Relaxed structures from a DFT study of these cases:
- (2,4-dimethylpentadienyl)(ethylcyclopentadienyl)ruthenium adsorbed on β-Si3N4(0001) with 6.0 OH and 6.0 NH per nm²
- the reaction O-H* + Ru(EtCp)(dmpd) → O-Ru(EtCp)* + Hdmpd (Ru(EtCp)(dmpd) = (2,4-dimethylpentadienyl)(ethylcyclopentadienyl)ruthenium) on β-Si3N4(0001) with 6.0 OH and 6.0 NH per nm²
- the reaction O-H* + Ru(EtCp)(dmpd) → O-Ru(dmpd)* + EtCpH (Ru(EtCp)(dmpd) = (2,4-dimethylpentadienyl)(ethylcyclopentadienyl)ruthenium) on β-Si3N4(0001) with 6.0 OH and 6.0 NH per nm²

They can include metastable forms and reference structures, such as a clean host or a free molecule. Learned potentials proposed many of the starting structures, and made any amorphous part.

A slab (C14H56N60O9RuSi45), relaxed in r2SCAN+rVV10 with the first 60 atoms held:
185
Lattice="13.1581 0 0 -6.5791 11.3953 0 0 0 30" pbc="T T F"
H 10.907 0.976 6
H 6.859 1.361 6
H 1.971 1.461 6
H 4.328 4.775 6
H 0.28 5.159 6
H 8.55 5.26 6
H -2.251 8.573 6
H 6.859 8.958 6
H 1.971 9.058 6
H 4.546 1.866 6.36
H -0.657 2.727 6.36
H 9.268 3.005 6.359
H -2.033 5.664 6.36
H 5.922 6.525 6.36
H 2.69 6.803 6.359
H 4.546 9.463 6.36
H -0.657 10.323 6.36
H -3.89 10.602 6.359
N 8.772 0 7.197
Si 10.487 0.212 7.197
Si 7.731 1.378 7.197
Si 1.52 2.207 7.197
N -0.203 2.392 7.197
N 4.609 2.426 7.197
N 8.752 2.779 7.197
N 2.193 3.798 7.197
Si 3.908 4.011 7.197
Si 1.152 5.177 7.197
Si 8.099 6.006 7.197
N -1.97 6.225 7.197
N 6.376 6.19 7.197
N 2.173 6.577 7.197
N -4.386 7.597 7.197
Si -2.672 7.809 7.197
Si 7.731 8.975 7.197
Si 1.52 9.804 7.197
N -0.203 9.989 7.197
N 4.609 10.023 7.197
N -4.406 10.375 7.197
N 4.386 0 8.649
N 10.985 1.02 8.649
N 1.97 1.372 8.649
N 6.782 1.406 8.649
Si 5.059 1.591 8.649
Si -1.152 2.42 8.649
Si 9.251 3.586 8.649
N -2.193 3.798 8.649
N 4.406 4.818 8.649
N 0.203 5.205 8.649
N 8.549 5.171 8.649
Si -1.52 5.39 8.649
Si 5.427 6.218 8.649
Si 2.672 7.384 8.649
N 4.386 7.597 8.649
N -2.173 8.617 8.649
N 1.97 8.969 8.649
N 6.782 9.003 8.649
Si 5.059 9.188 8.649
Si -1.152 10.017 8.649
Si -3.908 11.183 8.649
N 8.772 0 10.122
Si 10.493 0.198 10.098
Si 7.74 1.39 10.098
Si 1.509 2.212 10.1
N -0.218 2.396 10.103
N 4.615 2.412 10.097
N 8.769 2.788 10.099
N 2.193 3.803 10.118
Si 3.913 3.998 10.094
Si 1.159 5.192 10.097
Si 8.085 6.006 10.099
N -1.968 6.206 10.099
N 6.359 6.192 10.099
N 2.183 6.593 10.101
N -4.383 7.594 10.119
Si -2.664 7.797 10.102
Si 7.739 8.982 10.097
Si 1.5 9.807 10.098
N -0.224 9.995 10.102
N 4.614 10.005 10.1
N -4.399 10.388 10.098
N 6.799 1.432 11.55
N 4.414 4.799 11.542
N 0.216 5.23 11.547
N 8.52 5.166 11.549
N 6.792 8.981 11.54
N 10.998 0.993 11.55
N 1.963 1.392 11.551
Si 5.076 1.588 11.559
Si -1.157 2.401 11.569
Si 9.249 3.6 11.562
Si -1.507 5.388 11.564
Si 5.415 6.208 11.561
Si 2.661 7.408 11.563
N -2.164 8.59 11.554
N 1.938 8.976 11.552
Si 5.081 9.18 11.562
Si -1.175 10.006 11.567
Si -3.923 11.199 11.565
N 4.381 0.006 11.656
N -2.187 3.794 11.668
N 4.38 7.596 11.665
N -4.443 10.313 12.917
Si 10.47 0.218 13.014
Si 7.73 1.359 13.016
Si 1.55 2.212 13.019
N -0.158 2.411 12.987
N 4.573 2.452 12.968
N 8.765 2.728 12.969
Si 3.887 4.027 13.001
Si 1.147 5.168 13.009
Si 8.112 6.004 13.019
N -2.019 6.244 12.967
N 6.405 6.208 12.974
N 2.171 6.542 12.973
Si -2.697 7.831 13.03
Si 7.729 8.945 13.01
Si 1.529 9.816 13.019
N -0.172 10.023 12.97
N 4.572 10.041 12.967
N 2.188 3.812 13.139
N 8.765 7.582 13.15
N 8.772 0 13.151
H 4.078 1.827 13.608
H 9.543 2.624 13.621
H -0.458 3.146 13.628
H -2.491 5.622 13.624
H 2.946 6.442 13.628
H 6.112 6.935 13.627
H 4.12 9.418 13.636
H -0.49 10.721 13.641
H -4.024 10.634 13.782
O 2.165 1.331 14.237
H 11.851 1.404 14.205
H 6.001 1.956 14.197
H 8.454 4.207 14.209
H 5.258 5.217 14.218
H -0.573 5.751 14.224
H 1.864 8.034 14.237
O 10.933 1.099 14.309
O 6.745 1.34 14.318
O 4.341 4.901 14.306
O 0.166 5.124 14.318
O 8.625 5.158 14.319
O 6.759 8.907 14.326
H -1.305 8.971 14.268
O 2.048 8.984 14.324
H 6.056 9.573 14.276
O -2.214 8.646 14.352
H 1.998 1.508 15.195
H 2.294 3.769 15.778
H -5.973 11.203 15.877
H 4.777 2.718 15.958
H -4.192 10.746 15.963
H -0.597 1.083 16.338
H -2.564 11.392 16.431
C 0.273 0.503 16.638
C -3.605 11.251 16.718
C 2.301 3.485 16.819
H 6.661 4.105 16.784
H 5.176 5.067 16.804
C 4.844 2.936 17.026
C 5.675 4.203 17.243
H 5.343 2.081 17.491
H 0.192 3.872 17.471
C 3.458 3.081 17.567
Ru 1.909 1.502 17.656
C 1.199 3.579 17.731
C 0.275 0.137 18.019
C -3.823 10.96 18.096
H 5.814 4.399 18.307
H 11.723 1.33 18.519
C -5.137 11.007 18.651
H -1.793 11.294 18.697
H 4.948 11.006 18.834
C 12.24 0.44 18.882
C 3.059 2.939 18.928
C 1.671 3.246 19.03
H -2.384 9.668 19.01
C -2.664 10.726 19.026
H 3.703 2.631 19.74
H -5.204 10.869 19.727
H 12.514 0.596 19.927
H 1.078 3.216 19.932
H -2.897 11.003 20.054

A slab (C14H56N60O9RuSi45), relaxed in r2SCAN+rVV10 with the first 60 atoms held:
185
Lattice="13.1581 0 0 -6.5791 11.3953 0 0 0 30" pbc="T T F"
H 10.907 0.976 6
H 6.859 1.361 6
H 1.971 1.461 6
H 4.328 4.775 6
H 0.28 5.159 6
H 8.55 5.26 6
H -2.251 8.573 6
H 6.859 8.958 6
H 1.971 9.058 6
H 4.546 1.866 6.36
H -0.657 2.727 6.36
H 9.268 3.005 6.359
H -2.033 5.664 6.36
H 5.922 6.525 6.36
H 2.69 6.803 6.359
H 4.546 9.463 6.36
H -0.657 10.323 6.36
H -3.89 10.602 6.359
N 8.772 0 7.197
Si 10.487 0.212 7.197
Si 7.731 1.378 7.197
Si 1.52 2.207 7.197
N -0.203 2.392 7.197
N 4.609 2.426 7.197
N 8.752 2.779 7.197
N 2.193 3.798 7.197
Si 3.908 4.011 7.197
Si 1.152 5.177 7.197
Si 8.099 6.006 7.197
N -1.97 6.225 7.197
N 6.376 6.19 7.197
N 2.173 6.577 7.197
N -4.386 7.597 7.197
Si -2.672 7.809 7.197
Si 7.731 8.975 7.197
Si 1.52 9.804 7.197
N -0.203 9.989 7.197
N 4.609 10.023 7.197
N -4.406 10.375 7.197
N 4.386 0 8.649
N 10.985 1.02 8.649
N 1.97 1.372 8.649
N 6.782 1.406 8.649
Si 5.059 1.591 8.649
Si -1.152 2.42 8.649
Si 9.251 3.586 8.649
N -2.193 3.798 8.649
N 4.406 4.818 8.649
N 0.203 5.205 8.649
N 8.549 5.171 8.649
Si -1.52 5.39 8.649
Si 5.427 6.218 8.649
Si 2.672 7.384 8.649
N 4.386 7.597 8.649
N -2.173 8.617 8.649
N 1.97 8.969 8.649
N 6.782 9.003 8.649
Si 5.059 9.188 8.649
Si -1.152 10.017 8.649
Si -3.908 11.183 8.649
N 8.772 0 10.121
Si 10.493 0.198 10.099
Si 7.74 1.39 10.098
Si 1.504 2.21 10.097
N -0.222 2.397 10.101
N 4.614 2.41 10.1
N 8.766 2.79 10.1
N 2.193 3.799 10.119
Si 3.914 3.998 10.099
Si 1.162 5.19 10.097
Si 8.084 6.007 10.098
N -1.965 6.206 10.101
N 6.358 6.195 10.101
N 2.187 6.59 10.1
N -4.385 7.596 10.115
Si -2.666 7.795 10.097
Si 7.74 8.985 10.098
Si 1.504 9.807 10.098
N -0.221 9.998 10.098
N 4.616 10.006 10.102
N -4.395 10.388 10.1
N 1.941 1.378 11.549
N 6.799 1.428 11.55
N 0.221 5.224 11.548
N 8.521 5.172 11.548
N -2.16 8.592 11.545
N 1.937 8.972 11.549
N 10.99 0.996 11.551
Si 5.078 1.588 11.562
Si -1.166 2.402 11.566
Si 9.244 3.603 11.564
N 4.417 4.794 11.551
Si -1.5 5.384 11.564
Si 5.416 6.206 11.567
Si 2.666 7.407 11.563
N 6.802 9.017 11.551
Si 5.083 9.186 11.569
Si -1.169 10.006 11.558
Si -3.919 11.203 11.564
N 4.381 0.003 11.659
N -2.193 3.797 11.666
N 4.387 7.598 11.665
Si 10.468 0.216 13.017
Si 7.729 1.359 13.018
Si 1.538 2.218 13.015
N -0.167 2.414 12.975
N 4.568 2.443 12.969
N 8.756 2.733 12.97
Si 3.892 4.019 13.015
Si 1.153 5.157 13.013
Si 8.117 6.017 13.015
N -2.001 6.243 12.972
N 6.412 6.216 12.975
N 2.177 6.533 12.968
Si -2.683 7.818 13.011
Si 7.737 8.953 13.015
Si 1.527 9.815 13.014
N -0.175 10.029 12.96
N 4.577 10.05 12.962
N -4.408 10.336 12.971
N 2.194 3.8 13.14
N -4.376 7.593 13.12
N 2.19 11.393 13.151
H 4.101 1.823 13.63
H 9.527 2.639 13.632
H -0.471 3.13 13.635
H -2.472 5.625 13.633
H 2.954 6.437 13.62
H 6.108 6.92 13.649
H -3.641 10.251 13.639
H -0.481 10.739 13.624
H 4.232 9.429 13.693
H 11.83 1.409 14.245
H 6.021 1.963 14.245
H 8.452 4.241 14.249
H 5.254 5.214 14.249
H 1.813 8.026 14.237
H -1.314 9.002 14.242
H 1.864 0.459 14.287
O 10.915 1.093 14.323
O 6.749 1.324 14.322
O 2.081 1.404 14.321
O 4.344 4.882 14.325
O 0.176 5.114 14.321
O 8.646 5.19 14.32
H -0.549 5.757 14.255
O -2.23 8.688 14.317
O 1.995 8.976 14.327
O 6.824 8.839 14.351
H 6.141 9.492 14.537
H 3.701 7.248 15.41
H 13.061 0.135 15.758
H 3.689 9.919 15.936
C 4.387 7.783 16.047
C 4.38 9.189 16.333
H 1.378 6.354 16.59
H 0.829 8.04 16.72
H -5.361 10.772 16.663
C 0.34 0.022 16.754
H 5.711 6.139 16.808
C 5.456 7.188 16.79
H 0.671 1.008 17.083
C 1.006 7.117 17.277
C 5.445 9.461 17.256
C 6.096 8.214 17.528
H 0.045 6.758 17.66
C 5.892 10.811 17.712
H 11.606 0.081 17.788
H 2.916 5.437 18.12
Ru 3.971 8.073 18.169
H 6.933 8.079 18.197
C 1.971 7.321 18.415
H 1.372 9.37 18.588
H 6.324 10.735 18.714
C 2.894 6.297 18.785
C 2.043 8.621 19.003
H 2.713 11.163 19.247
H 3.073 6.044 19.82
C 3.092 9.113 19.839
C 3.163 10.599 20.066
H 4.198 10.92 20.183
C 4.124 8.252 20.323
H 4.988 8.766 20.735
H 3.899 7.326 20.832
H 2.636 10.861 20.988

A slab (C14H56N60O9RuSi45), relaxed in r2SCAN+rVV10 with the first 60 atoms held:
185
Lattice="13.1581 0 0 -6.5791 11.3953 0 0 0 30" pbc="T T F"
H 10.907 0.976 6
H 6.859 1.361 6
H 1.971 1.461 6
H 4.328 4.775 6
H 0.28 5.159 6
H 8.55 5.26 6
H -2.251 8.573 6
H 6.859 8.958 6
H 1.971 9.058 6
H 4.546 1.866 6.36
H -0.657 2.727 6.36
H 9.268 3.005 6.359
H -2.033 5.664 6.36
H 5.922 6.525 6.36
H 2.69 6.803 6.359
H 4.546 9.463 6.36
H -0.657 10.323 6.36
H -3.89 10.602 6.359
N 8.772 0 7.197
Si 10.487 0.212 7.197
Si 7.731 1.378 7.197
Si 1.52 2.207 7.197
N -0.203 2.392 7.197
N 4.609 2.426 7.197
N 8.752 2.779 7.197
N 2.193 3.798 7.197
Si 3.908 4.011 7.197
Si 1.152 5.177 7.197
Si 8.099 6.006 7.197
N -1.97 6.225 7.197
N 6.376 6.19 7.197
N 2.173 6.577 7.197
N -4.386 7.597 7.197
Si -2.672 7.809 7.197
Si 7.731 8.975 7.197
Si 1.52 9.804 7.197
N -0.203 9.989 7.197
N 4.609 10.023 7.197
N -4.406 10.375 7.197
N 4.386 0 8.649
N 10.985 1.02 8.649
N 1.97 1.372 8.649
N 6.782 1.406 8.649
Si 5.059 1.591 8.649
Si -1.152 2.42 8.649
Si 9.251 3.586 8.649
N -2.193 3.798 8.649
N 4.406 4.818 8.649
N 0.203 5.205 8.649
N 8.549 5.171 8.649
Si -1.52 5.39 8.649
Si 5.427 6.218 8.649
Si 2.672 7.384 8.649
N 4.386 7.597 8.649
N -2.173 8.617 8.649
N 1.97 8.969 8.649
N 6.782 9.003 8.649
Si 5.059 9.188 8.649
Si -1.152 10.017 8.649
Si -3.908 11.183 8.649
N 8.772 0 10.123
Si 10.493 0.199 10.099
Si 7.74 1.391 10.098
Si 1.509 2.211 10.102
N -0.218 2.394 10.102
N 4.614 2.412 10.097
N 8.769 2.789 10.1
N 2.193 3.803 10.119
Si 3.913 3.998 10.095
Si 1.16 5.191 10.097
Si 8.085 6.007 10.099
N -1.967 6.206 10.099
N 6.359 6.192 10.098
N 2.183 6.592 10.101
N -4.383 7.595 10.119
Si -2.664 7.797 10.102
Si 7.739 8.982 10.095
Si 1.501 9.807 10.099
N -0.224 9.996 10.103
N 4.612 10.006 10.099
N -4.399 10.388 10.1
N 6.799 1.432 11.55
N 4.416 4.797 11.544
N 0.217 5.23 11.547
N 8.521 5.168 11.549
N 6.79 8.983 11.535
N 10.998 0.993 11.553
N 1.962 1.392 11.556
Si 5.076 1.588 11.559
Si -1.157 2.401 11.569
Si 9.249 3.601 11.563
Si -1.505 5.388 11.564
Si 5.414 6.207 11.558
Si 2.66 7.407 11.563
N -2.164 8.592 11.554
N 1.938 8.976 11.552
Si 5.078 9.178 11.558
Si -1.174 10.006 11.567
Si -3.923 11.199 11.567
N 4.381 0.006 11.658
N -2.188 3.795 11.667
N 4.38 7.595 11.662
N -4.445 10.316 12.92
Si 10.47 0.219 13.018
Si 7.729 1.361 13.017
Si 1.549 2.214 13.024
N -0.158 2.415 12.981
N 4.57 2.45 12.967
N 8.764 2.73 12.97
Si 3.891 4.028 13.009
Si 1.148 5.165 13.01
Si 8.115 6.008 13.017
N -2.022 6.245 12.965
N 6.408 6.214 12.969
N 2.172 6.541 12.973
Si -2.697 7.832 13.028
Si 7.726 8.947 13.003
Si 1.53 9.817 13.019
N -0.172 10.022 12.971
N 4.563 10.036 12.965
N 2.192 3.812 13.146
N 8.77 0.002 13.152
N 8.765 7.587 13.153
H 4.076 1.825 13.605
H 9.537 2.632 13.628
H -0.469 3.139 13.629
H -2.487 5.624 13.626
H 2.947 6.442 13.63
H 6.117 6.95 13.614
H 4.097 9.413 13.624
H -0.487 10.723 13.641
H -4.054 10.651 13.792
H 6.002 1.97 14.198
H 8.448 4.217 14.227
H 5.286 5.235 14.167
H -0.575 5.755 14.228
H 1.865 8.036 14.241
H 6.013 9.555 14.213
O 10.932 1.081 14.325
O 2.131 1.329 14.263
O 6.739 1.344 14.317
H 11.85 1.389 14.253
O 4.378 4.904 14.298
O 0.16 5.123 14.313
O 8.625 5.169 14.322
O 6.729 8.903 14.3
H -1.296 8.969 14.26
O 2.052 8.985 14.323
O -2.205 8.645 14.35
H 2.096 1.66 15.194
H 4.163 0.546 15.756
H -4.987 10.529 15.811
H 0.281 2.734 15.995
H 1.665 3.961 15.98
H -3.796 9.327 16.242
H -0.123 1.02 16.442
H 3.408 4.164 16.402
C 0.368 1.947 16.736
C 2.436 3.8 16.72
C -4.492 10.06 16.665
C 3.86 0.569 16.792
H 7.084 8.625 16.921
C -3.693 11.098 17.391
C 7.631 9.349 17.523
Ru 2.329 1.857 17.675
H 5.234 2.093 17.698
C 4.449 1.364 17.829
H 6.912 10.056 17.942
C 0.252 2.267 18.126
C 2.154 3.958 18.109
H -5.058 8.817 18.353
H 12.404 0.445 18.646
H 4.12 4.642 18.62
C 1.049 3.291 18.718
C -3.701 11.371 18.787
C -0.635 1.458 19.03
C 3.1 4.716 18.999
H 2.834 5.778 19.005
C 3.835 0.997 19.06
H 11.526 1.907 19.066
H -4.34 10.894 19.515
H 0.969 3.387 19.798
H -0.248 1.405 20.049
H 4.057 1.414 20.031
H 3.08 4.355 20.029

A slab (C14H56N60O9RuSi45), relaxed in r2SCAN+rVV10 with the first 60 atoms held:
185
Lattice="13.1581 0 0 -6.5791 11.3953 0 0 0 30" pbc="T T F"
H 10.907 0.976 6
H 6.859 1.361 6
H 1.971 1.461 6
H 4.328 4.775 6
H 0.28 5.159 6
H 8.55 5.26 6
H -2.251 8.573 6
H 6.859 8.958 6
H 1.971 9.058 6
H 4.546 1.866 6.36
H -0.657 2.727 6.36
H 9.268 3.005 6.359
H -2.033 5.664 6.36
H 5.922 6.525 6.36
H 2.69 6.803 6.359
H 4.546 9.463 6.36
H -0.657 10.323 6.36
H -3.89 10.602 6.359
N 8.772 0 7.197
Si 10.487 0.212 7.197
Si 7.731 1.378 7.197
Si 1.52 2.207 7.197
N -0.203 2.392 7.197
N 4.609 2.426 7.197
N 8.752 2.779 7.197
N 2.193 3.798 7.197
Si 3.908 4.011 7.197
Si 1.152 5.177 7.197
Si 8.099 6.006 7.197
N -1.97 6.225 7.197
N 6.376 6.19 7.197
N 2.173 6.577 7.197
N -4.386 7.597 7.197
Si -2.672 7.809 7.197
Si 7.731 8.975 7.197
Si 1.52 9.804 7.197
N -0.203 9.989 7.197
N 4.609 10.023 7.197
N -4.406 10.375 7.197
N 4.386 0 8.649
N 10.985 1.02 8.649
N 1.97 1.372 8.649
N 6.782 1.406 8.649
Si 5.059 1.591 8.649
Si -1.152 2.42 8.649
Si 9.251 3.586 8.649
N -2.193 3.798 8.649
N 4.406 4.818 8.649
N 0.203 5.205 8.649
N 8.549 5.171 8.649
Si -1.52 5.39 8.649
Si 5.427 6.218 8.649
Si 2.672 7.384 8.649
N 4.386 7.597 8.649
N -2.173 8.617 8.649
N 1.97 8.969 8.649
N 6.782 9.003 8.649
Si 5.059 9.188 8.649
Si -1.152 10.017 8.649
Si -3.908 11.183 8.649
N 8.773 -0.001 10.115
Si 10.493 0.198 10.097
Si 7.74 1.389 10.099
Si 1.504 2.209 10.098
N -0.221 2.4 10.098
N 4.616 2.409 10.102
N 8.764 2.791 10.1
N 2.193 3.798 10.121
Si 3.914 3.996 10.099
Si 1.161 5.189 10.098
Si 8.083 6.009 10.098
N -1.965 6.208 10.1
N 6.357 6.195 10.101
N 2.187 6.588 10.099
N -4.386 7.597 10.12
Si -2.665 7.797 10.098
Si 7.741 8.989 10.098
Si 1.505 9.806 10.097
N -0.221 9.994 10.101
N 4.614 10.005 10.1
N -4.391 10.388 10.101
N 10.998 0.996 11.545
N 1.939 1.375 11.549
N 8.52 5.176 11.55
N -2.163 8.593 11.55
N 1.943 8.97 11.546
N 6.8 9.024 11.549
N 6.803 1.422 11.553
Si 5.083 1.59 11.57
Si -1.167 2.41 11.559
Si 9.242 3.607 11.563
N 4.409 4.795 11.55
N 0.22 5.228 11.55
Si -1.5 5.387 11.563
Si 5.412 6.201 11.565
Si 2.665 7.401 11.563
Si 5.079 9.183 11.564
Si -1.163 10.004 11.566
Si -3.911 11.204 11.564
N 4.388 0.001 11.666
N 10.962 3.802 11.659
N 4.386 7.597 11.664
Si 10.476 0.223 13.012
Si 7.738 1.36 13.017
Si 1.53 2.217 13.015
N -0.172 2.431 12.96
N 4.579 2.455 12.963
N 8.756 2.74 12.972
Si 3.891 4.016 13.019
Si 1.151 5.157 13.019
Si 8.113 6.016 13.017
N -2.012 6.244 12.97
N 6.41 6.216 12.97
N 2.178 6.532 12.971
Si -2.691 7.819 13.014
Si 7.73 8.956 13.016
Si 1.541 9.816 13.011
N -0.165 10.013 12.973
N 4.577 10.042 12.971
N -4.4 10.33 12.969
N 8.771 7.597 13.145
N 2.202 11.393 13.123
N 2.191 3.796 13.152
H 9.527 2.646 13.634
H -0.48 3.137 13.628
H -2.477 5.622 13.632
H 2.951 6.436 13.63
H 6.1 6.922 13.638
H 4.108 9.424 13.633
H -3.626 10.234 13.626
H -0.47 10.722 13.643
H 4.234 1.839 13.698
H 1.823 0.42 14.22
H 8.452 4.239 14.249
H -0.556 5.764 14.247
H 1.88 8.037 14.241
H -1.322 9.005 14.25
O 10.925 1.093 14.317
O 2.001 1.369 14.321
H 11.843 1.401 14.255
O 4.334 4.894 14.324
O 0.17 5.124 14.322
H 5.258 5.184 14.27
O 8.639 5.189 14.322
O -2.238 8.69 14.319
O 6.756 8.92 14.325
O 2.074 8.986 14.313
H 6.028 9.56 14.254
O 6.827 1.258 14.357
H 6.147 1.915 14.539
H -2.635 11.31 15.415
H 3.508 2.547 15.97
H 0.387 10.121 16.049
C 4.492 0.521 16.123
C 4.271 1.918 16.399
H -1.132 9.379 16.538
H -4.447 9.594 16.566
C -0.368 10.099 16.846
C 5.579 0.057 16.933
H 1.315 0.387 17.033
C 5.215 2.299 17.392
C -4.307 9.346 17.62
C 6.016 1.167 17.721
H -3.42 8.716 17.711
H 5.284 3.277 17.844
H 7.981 8.756 17.924
C 1.74 0.411 18.034
H 0.73 8.635 18.001
C 0.295 9.626 18.133
Ru 3.872 0.712 18.184
H 6.822 1.157 18.439
H 1.097 10.3 18.439
C -4.21 10.595 18.454
H 1.177 1.024 18.723
H -0.434 9.58 18.944
C -3.348 10.577 19.594
H -2.835 9.639 19.79
C 3.215 1.635 20.034
H 2.156 1.849 20.03
C 3.716 0.325 20.301
H 3.813 2.443 20.448
H -1.098 10.655 20.974
C 4.88 0.131 21.236
H 5.523 1.012 21.231
H -2.061 11.394 22.261

A slab (C14H56N60O9RuSi45), relaxed in r2SCAN+rVV10 with the first 60 atoms held:
185
Lattice="13.1581 0 0 -6.5791 11.3953 0 0 0 30" pbc="T T F"
H 10.907 0.976 6
H 6.859 1.361 6
H 1.971 1.461 6
H 4.328 4.775 6
H 0.28 5.159 6
H 8.55 5.26 6
H -2.251 8.573 6
H 6.859 8.958 6
H 1.971 9.058 6
H 4.546 1.866 6.36
H -0.657 2.727 6.36
H 9.268 3.005 6.359
H -2.033 5.664 6.36
H 5.922 6.525 6.36
H 2.69 6.803 6.359
H 4.546 9.463 6.36
H -0.657 10.323 6.36
H -3.89 10.602 6.359
N 8.772 0 7.197
Si 10.487 0.212 7.197
Si 7.731 1.378 7.197
Si 1.52 2.207 7.197
N -0.203 2.392 7.197
N 4.609 2.426 7.197
N 8.752 2.779 7.197
N 2.193 3.798 7.197
Si 3.908 4.011 7.197
Si 1.152 5.177 7.197
Si 8.099 6.006 7.197
N -1.97 6.225 7.197
N 6.376 6.19 7.197
N 2.173 6.577 7.197
N -4.386 7.597 7.197
Si -2.672 7.809 7.197
Si 7.731 8.975 7.197
Si 1.52 9.804 7.197
N -0.203 9.989 7.197
N 4.609 10.023 7.197
N -4.406 10.375 7.197
N 4.386 0 8.649
N 10.985 1.02 8.649
N 1.97 1.372 8.649
N 6.782 1.406 8.649
Si 5.059 1.591 8.649
Si -1.152 2.42 8.649
Si 9.251 3.586 8.649
N -2.193 3.798 8.649
N 4.406 4.818 8.649
N 0.203 5.205 8.649
N 8.549 5.171 8.649
Si -1.52 5.39 8.649
Si 5.427 6.218 8.649
Si 2.672 7.384 8.649
N 4.386 7.597 8.649
N -2.173 8.617 8.649
N 1.97 8.969 8.649
N 6.782 9.003 8.649
Si 5.059 9.188 8.649
Si -1.152 10.017 8.649
Si -3.908 11.183 8.649
N 8.774 0.004 10.117
Si 10.494 0.2 10.099
Si 7.739 1.391 10.101
Si 1.504 2.21 10.097
N -0.221 2.403 10.098
N 4.614 2.405 10.103
N 8.767 2.791 10.098
N 2.193 3.799 10.122
Si 3.915 3.992 10.099
Si 1.161 5.19 10.098
Si 8.082 6.006 10.097
N -1.965 6.212 10.102
N 6.357 6.192 10.1
N 2.187 6.59 10.1
N 8.768 7.595 10.12
Si -2.67 7.799 10.102
Si 7.738 8.986 10.096
Si 1.511 9.808 10.097
N -0.218 9.988 10.1
N 4.618 10.008 10.1
N -4.398 10.387 10.096
N 11.003 0.998 11.548
N 1.938 1.373 11.547
N 8.518 5.17 11.549
N 1.986 8.989 11.538
N 6.798 9.02 11.549
N 6.801 1.426 11.554
Si 5.081 1.575 11.567
Si -1.165 2.413 11.56
Si 9.244 3.6 11.562
N 4.416 4.786 11.552
N 0.22 5.23 11.551
Si -1.5 5.395 11.568
Si 5.411 6.198 11.561
Si 2.668 7.407 11.56
N -2.188 8.6 11.556
Si 5.076 9.183 11.562
Si -1.157 9.995 11.568
Si -3.913 11.199 11.556
N -2.194 3.807 11.665
N 4.39 7.593 11.663
N -2.196 11.387 11.655
N -0.132 9.983 12.921
Si 10.481 0.225 13.017
Si 7.727 1.344 13.027
Si 1.532 2.217 13.011
N -0.169 2.433 12.964
N 4.569 2.435 12.972
N 8.762 2.726 12.965
Si 3.895 4.011 13.02
Si 1.158 5.157 13.014
Si 8.105 6.006 13.012
N 6.403 6.211 12.972
N -2.011 6.253 12.984
N 2.181 6.532 12.965
Si -2.691 7.833 13.025
Si 7.729 8.95 13.011
Si 1.547 9.816 13.01
N 4.582 10.042 12.975
N -4.404 10.329 12.966
N 8.789 0 13.145
N 2.196 3.794 13.152
N 8.763 7.584 13.153
H 4.125 1.809 13.643
H 9.538 2.626 13.62
H -0.468 3.151 13.623
H -2.487 5.623 13.63
H 2.946 6.454 13.634
H 6.101 6.936 13.623
H 4.097 9.425 13.627
H -3.603 10.209 13.589
H -0.624 10.112 13.798
H 1.861 0.404 14.162
H 11.862 1.413 14.228
H 8.447 4.2 14.19
H 5.273 5.196 14.227
H -0.569 5.735 14.218
O -2.223 8.805 14.246
H 6.017 9.553 14.23
O 10.949 1.094 14.319
O 2.023 1.355 14.308
H 6.042 1.973 14.271
O 4.36 4.875 14.325
O 0.174 5.115 14.316
O 8.607 5.154 14.314
H 1.846 8.051 14.267
O 6.751 8.92 14.321
O 2.07 8.993 14.322
O 6.789 1.361 14.355
H -2.386 8.565 15.192
H -1.336 6.736 15.816
H -3.064 6.168 15.921
H -3.937 10.302 15.855
H 5.058 0.074 16.114
H 3.65 1.148 16.092
H -0.258 8.167 16.125
C -2.224 6.638 16.426
H 7.848 8.13 16.641
C 4.518 0.838 16.676
H 5.179 1.699 16.78
H -0.176 9.795 16.897
C -3.952 9.891 16.851
C -0.532 8.771 16.98
C -4.71 8.757 17.282
Ru -2.566 8.4 17.652
C -2.084 6.303 17.806
H 9.222 5.233 17.925
C 4.092 0.321 18.044
C -3.303 10.46 18
H 10.641 4.273 18.323
C -0.509 8.24 18.305
C -2.971 5.263 18.433
H 3.499 1.093 18.55
C -1.184 7.027 18.641
H 4.968 0.157 18.678
C -4.54 8.622 18.686
C -3.67 9.661 19.125
H 0.067 10.096 19.213
H 8.184 7.852 19.305
C 0.108 9.028 19.427
H -3.136 5.447 19.495
H 1.165 8.764 19.525
H -1.206 6.775 19.698
H -3.341 9.826 20.141
H -0.381 8.841 20.385
